Relaxed structures: F-43m GaN(100) on P4/nmm BaHBr(001)

2 cells of GaN(100) on 1 of BaHBr(001), with [001] along [100]; the film is strained by +0.5% and +0.5% in the plane and −0.4% along its normal. The learned potential PET-MAD placed the film on the substrate, for up to three pairs of terminations. DFT then relaxed up to 6 Å on each side of the interface, with the rest of the substrate held and the rest of the film rigid, and the same atoms of each slab alone.

The interface (6 Ba, 6 Br, 18 Ga, 6 H and 18 N atoms), relaxed in r2SCAN+rVV10:
54
Lattice="4.5178 0 0 0 4.5178 0 0 0 56" pbc="T T F"
Br 2.258 0.002 7.306
Ba 0 2.261 8.479
H 0 0 9.89
H 2.254 2.257 9.891
Ba 2.254 0.003 11.308
Br 0 2.259 12.394
Br 2.259 0 14.685
Ba 0 2.259 15.781
H 0 0 17.209
H 2.259 2.259 17.209
Ba 2.259 0 18.636
Br 0 2.259 19.733
Br 2.259 0 22.023
Ba 0 2.258 23.125
H 2.258 2.256 24.6
H 4.517 4.516 24.6
Ba 2.258 4.515 26.03
Br 4.517 2.252 27.595
N 2.258 4.51 28.48
Ga 3.257 0.991 29.589
Ga 1.259 3.51 29.589
N 2.259 2.251 30.7
N 0 4.509 30.7
Ga 1.125 1.126 31.818
Ga 3.393 3.375 31.818
N 0 2.25 32.933
N 2.259 4.509 32.932
Ga 3.386 1.119 34.048
Ga 1.131 3.382 34.047
N 2.258 2.25 35.16
N 4.517 4.509 35.16
Ga 1.129 1.121 36.279
Ga 3.388 3.38 36.279
N 4.517 2.25 37.398
N 2.258 4.509 37.398
Ga 3.388 1.121 38.518
Ga 1.129 3.38 38.518
N 2.258 2.25 39.637
N 4.517 4.509 39.637
Ga 1.129 1.121 40.756
Ga 3.388 3.38 40.756
N 4.517 2.25 41.875
N 2.258 4.509 41.875
Ga 3.388 1.121 42.995
Ga 1.129 3.38 42.995
N 2.258 2.249 44.11
N 0.001 4.51 44.125
Ga 1.141 1.135 45.224
Ga 3.375 3.368 45.221
N 4.514 2.252 46.354
N 2.256 4.506 46.353
Ga 3.575 0.927 47.447
Ga 0.938 3.566 47.454
N 0.022 0.018 48.664

The strained slab of F-43m GaN(100) alone (18 Ga and 18 N atoms), relaxed in r2SCAN+rVV10:
36
Lattice="4.5178 0 0 0 4.5178 0 0 0 33.6" pbc="T T F"
N 2.197 0.05 6.657
Ga 3.199 0.921 7.862
Ga 1.325 3.565 7.862
N 2.264 2.25 8.973
N 4.513 4.5 8.973
Ga 1.117 1.128 10.084
Ga 3.397 3.367 10.095
N 4.517 2.246 11.212
N 2.255 4.508 11.204
Ga 3.382 1.115 12.319
Ga 1.13 3.381 12.319
N 2.255 2.247 13.434
N 4.514 4.506 13.434
Ga 1.125 1.118 14.553
Ga 3.384 3.377 14.553
N 4.514 2.247 15.673
N 2.255 4.506 15.673
Ga 3.384 1.118 16.792
Ga 1.125 3.377 16.792
N 2.255 2.247 17.911
N 4.514 4.506 17.911
Ga 1.125 1.118 19.03
Ga 3.384 3.377 19.03
N 4.514 2.247 20.15
N 2.255 4.506 20.15
Ga 3.384 1.118 21.269
Ga 1.125 3.377 21.269
N 2.254 2.246 22.384
N 4.515 4.507 22.399
Ga 1.137 1.132 23.499
Ga 3.371 3.365 23.495
N 4.51 2.249 24.628
N 2.252 4.503 24.627
Ga 3.571 0.924 25.721
Ga 0.934 3.563 25.728
N 0.019 0.015 26.938

The interface (6 Ba, 6 Br, 18 Ga, 6 H and 18 N atoms), relaxed in r2SCAN+rVV10:
54
Lattice="4.5178 0 0 0 4.5178 0 0 0 56" pbc="T T F"
Br 2.258 0.002 7.581
Ba 0 2.261 8.754
H 0 0 10.165
H 2.254 2.257 10.166
Ba 2.254 0.003 11.583
Br 0 2.259 12.669
Br 2.259 0 14.959
Ba 0 2.259 16.056
H 0 0 17.483
H 2.259 2.259 17.483
Ba 2.259 0 18.911
Br 0 2.259 20.008
Br 2.259 0 22.298
Ba 4.517 2.256 23.376
H 2.257 2.257 24.797
H 0.001 4.513 24.797
Ba 2.253 4.509 26.28
Br 0.013 2.269 26.923
Ga 4.276 2.004 29.465
N 0.934 0.786 30.014
N 3.058 3.179 30.015
Ga 2.001 1.983 31.156
Ga 4.256 4.246 31.156
N 3.127 0.854 32.279
N 0.865 3.11 32.278
Ga 4.256 1.983 33.396
Ga 1.996 4.24 33.389
N 0.868 0.851 34.506
N 3.124 3.112 34.506
Ga 1.996 1.982 35.622
Ga 4.255 4.24 35.622
N 3.126 0.852 36.741
N 0.867 3.111 36.741
Ga 4.255 1.982 37.86
Ga 1.996 4.24 37.86
N 0.867 0.852 38.98
N 3.126 3.111 38.98
Ga 1.996 1.982 40.099
Ga 4.255 4.24 40.099
N 3.126 0.852 41.218
N 0.867 3.111 41.218
Ga 4.255 1.982 42.337
Ga 1.996 4.24 42.337
N 0.867 0.852 43.457
N 3.126 3.111 43.457
Ga 1.996 1.982 44.568
Ga 4.254 4.241 44.566
N 3.13 0.849 45.683
N 0.862 3.113 45.68
Ga 4.254 1.984 46.806
Ga 1.995 4.239 46.802
N 0.815 0.801 47.927
N 3.175 3.163 47.929
Ga 1.996 1.98 48.486

The strained slab of F-43m GaN(100) alone (18 Ga and 18 N atoms), relaxed in r2SCAN+rVV10:
36
Lattice="4.5178 0 0 0 4.5178 0 0 0 33.6" pbc="T T F"
Ga 4.255 1.979 7.272
N 0.921 0.794 7.846
N 3.07 3.164 7.846
Ga 1.995 1.979 8.972
Ga 4.254 4.238 8.972
N 3.119 0.845 10.1
N 0.87 3.113 10.1
Ga 4.253 1.98 11.21
Ga 1.994 4.239 11.214
N 0.863 0.852 12.327
N 3.124 3.108 12.327
Ga 1.993 1.98 13.44
Ga 4.252 4.239 13.44
N 3.122 0.851 14.559
N 0.863 3.11 14.559
Ga 4.252 1.98 15.678
Ga 1.993 4.239 15.678
N 0.863 0.851 16.798
N 3.122 3.11 16.798
Ga 1.993 1.98 17.917
Ga 4.252 4.239 17.917
N 3.122 0.851 19.036
N 0.863 3.11 19.036
Ga 4.252 1.98 20.155
Ga 1.993 4.239 20.155
N 0.863 0.851 21.275
N 3.122 3.11 21.275
Ga 1.993 1.98 22.386
Ga 4.251 4.24 22.384
N 3.126 0.848 23.501
N 0.858 3.112 23.498
Ga 4.25 1.983 24.624
Ga 1.991 4.238 24.62
N 0.811 0.799 25.745
N 3.172 3.161 25.747
Ga 1.993 1.979 26.303
